Relaxed structures from a DFT study of N on O's site in Y2O3 (Ia-3)

They can include metastable forms, forms that only their symmetry keeps from distorting, and reference structures, such as a clean host or a free molecule. Many lattices were held, and may come from another functional. Learned potentials proposed many of the starting structures, and made any amorphous part.

A supercell with the defect (1 N, 95 O and 64 Y atoms, charge +2, net moment 1 μB), relaxed in HSE06:
160
Lattice="0 -10.6089 -10.6089 -10.6089 10.6089 0 10.6089 0 -10.6089" pbc="T T T"
O 6.799 -6.679 -20.165
O 9.554 -9.093 -19.847
O 1.382 -1.041 -19.738
Y -2.306 0.007 -18.589
Y 7.605 -5.312 -18.539
Y 5.296 -2.649 -18.205
Y -0.013 2.663 -18.215
O 9.228 -6.341 -17.393
O 3.92 -4.264 -17.407
O 1.382 1.063 -17.42
O 6.344 -6.799 -17.291
O 1.037 -3.816 -17.3
O -1.031 -1.483 -17.3
O 3.809 -1.376 -16.954
O -1.488 1.388 -16.969
O 6.786 -3.924 -16.949
Y -0.005 0.052 -15.958
Y 2.663 2.34 -15.951
Y 5.298 -10.6 -15.91
Y 7.952 -7.607 -15.905
Y 5.307 -5.315 -15.906
Y 2.687 -3.02 -15.943
Y -2.685 -2.277 -15.948
Y 0 5.311 -15.893
O 3.808 -6.688 -14.867
O 9.12 -3.928 -14.857
O -3.813 1.379 -14.867
O -1.52 -3.945 -14.842
O 1.534 -1.349 -14.817
O 1.07 1.516 -14.557
O 1.383 -4.285 -14.487
O 4.252 -3.821 -14.53
O -4.253 -1.485 -14.531
O 6.328 -1.482 -14.521
O -1.382 -1.013 -14.485
O -1.046 3.802 -14.524
O 3.925 -9.564 -14.428
O 6.683 -6.351 -14.423
O 3.943 1.068 -14.43
Y -0.004 -2.653 -13.902
Y 5.303 -7.958 -13.611
Y -2.373 -5.385 -13.354
Y 2.391 0.101 -13.357
Y 2.997 -5.313 -13.264
Y -3.002 0.005 -13.264
Y 7.603 0.004 -13.256
Y -2.308 5.302 -13.257
Y 0.013 -7.938 -12.915
Y 5.284 -2.66 -12.91
Y -5.28 -2.645 -12.905
Y -0.012 2.64 -12.918
O 1.375 -6.317 -12.072
O 6.675 -4.251 -12.107
O -3.769 -4.218 -12.067
O -6.673 -1.051 -12.105
O 3.768 -1.09 -12.072
O -1.376 1.014 -12.079
O 1.39 4.208 -12.102
O 4.255 -6.797 -11.992
O -4.256 1.491 -11.993
O 6.334 1.494 -11.989
O 4.276 3.811 -11.989
O -1.048 6.786 -11.984
O 1.488 -9.21 -11.655
O -1.486 -6.553 -11.664
N -0.435 -3.151 -11.703
O 0.489 -2.127 -11.745
O 6.743 -1.375 -11.654
O 1.481 1.252 -11.666
O -1.487 3.907 -11.656
O 3.81 -3.94 -11.637
O -3.805 -1.369 -11.631
Y 0.005 -10.596 -10.615
Y 2.672 -7.611 -10.608
Y -5.288 -5.315 -10.606
Y -7.948 -2.306 -10.613
Y -5.311 0.009 -10.608
Y 5.291 0.012 -10.608
Y -2.675 2.311 -10.612
Y 7.953 2.328 -10.612
Y 2.656 2.979 -10.612
Y -5.295 5.293 -10.611
Y -0.003 5.295 -10.616
Y -2.66 7.613 -10.614
Y 0.063 -5.343 -10.501
Y -2.704 -2.936 -10.491
Y 2.719 -2.379 -10.498
Y -0.076 0.05 -10.512
O -6.793 1.383 -9.566
O 3.808 1.372 -9.56
O -3.813 3.924 -9.568
O 1.495 6.676 -9.58
O -1.495 9.24 -9.579
O 1.531 -3.951 -9.482
O -1.524 -1.35 -9.487
O 1.052 -6.79 -9.214
O -4.267 -3.799 -9.214
O -6.345 -1.487 -9.226
O 4.266 -1.509 -9.219
O 1.381 -1.055 -9.162
O -1.048 1.49 -9.223
O 1.055 3.792 -9.239
O -4.264 6.793 -9.229
O -1.39 -4.265 -9.112
O -3.925 1.049 -9.112
O 6.68 1.047 -9.145
O -6.679 4.258 -9.112
O 3.929 4.256 -9.144
O -1.381 6.349 -9.129
Y -0.002 -2.657 -8.275
Y -5.303 2.654 -8.303
Y 5.304 2.651 -8.303
Y 0.001 7.958 -8.323
Y -7.609 0.002 -7.968
Y -2.997 5.306 -7.969
Y 2.309 5.301 -7.981
Y 2.337 -5.313 -7.907
Y -2.334 0.01 -7.907
Y 2.996 0.003 -7.942
Y 0.015 2.645 -7.609
Y -5.295 7.954 -7.598
O -3.932 -1.05 -6.779
O 1.378 1.03 -6.795
O -1.377 4.245 -6.814
O -6.674 6.355 -6.776
O -3.921 9.571 -6.8
O 1.05 -3.808 -6.657
O -1.048 -1.494 -6.659
O -6.346 1.492 -6.686
O 4.257 1.486 -6.69
O -4.258 3.817 -6.686
O 1.492 3.916 -6.365
O 3.817 -1.38 -6.349
O -1.482 1.38 -6.345
O -9.125 3.929 -6.341
O -3.806 6.687 -6.348
Y 0.012 5.257 -5.354
Y -2.654 -2.315 -5.28
Y -5.289 -0.002 -5.32
Y -0.001 -0.005 -5.284
Y 2.657 2.299 -5.301
Y -2.655 2.973 -5.34
Y -5.313 5.313 -5.318
Y -7.953 7.62 -5.28
O -3.816 1.38 -4.262
O -6.783 3.93 -4.262
O 1.49 -1.374 -4.248
O 1.046 1.506 -3.917
O -1.06 3.799 -3.947
O -6.326 6.79 -3.909
O -1.388 -1.045 -3.793
O -3.928 4.25 -3.819
O -9.22 6.351 -3.792
Y 0.001 -2.651 -2.985
Y -5.298 2.658 -3.002
Y 2.309 0.005 -2.647
Y -7.601 5.304 -2.647
O -1.388 1.099 -1.492
O -9.56 9.13 -1.374
O -6.742 6.68 -1.043
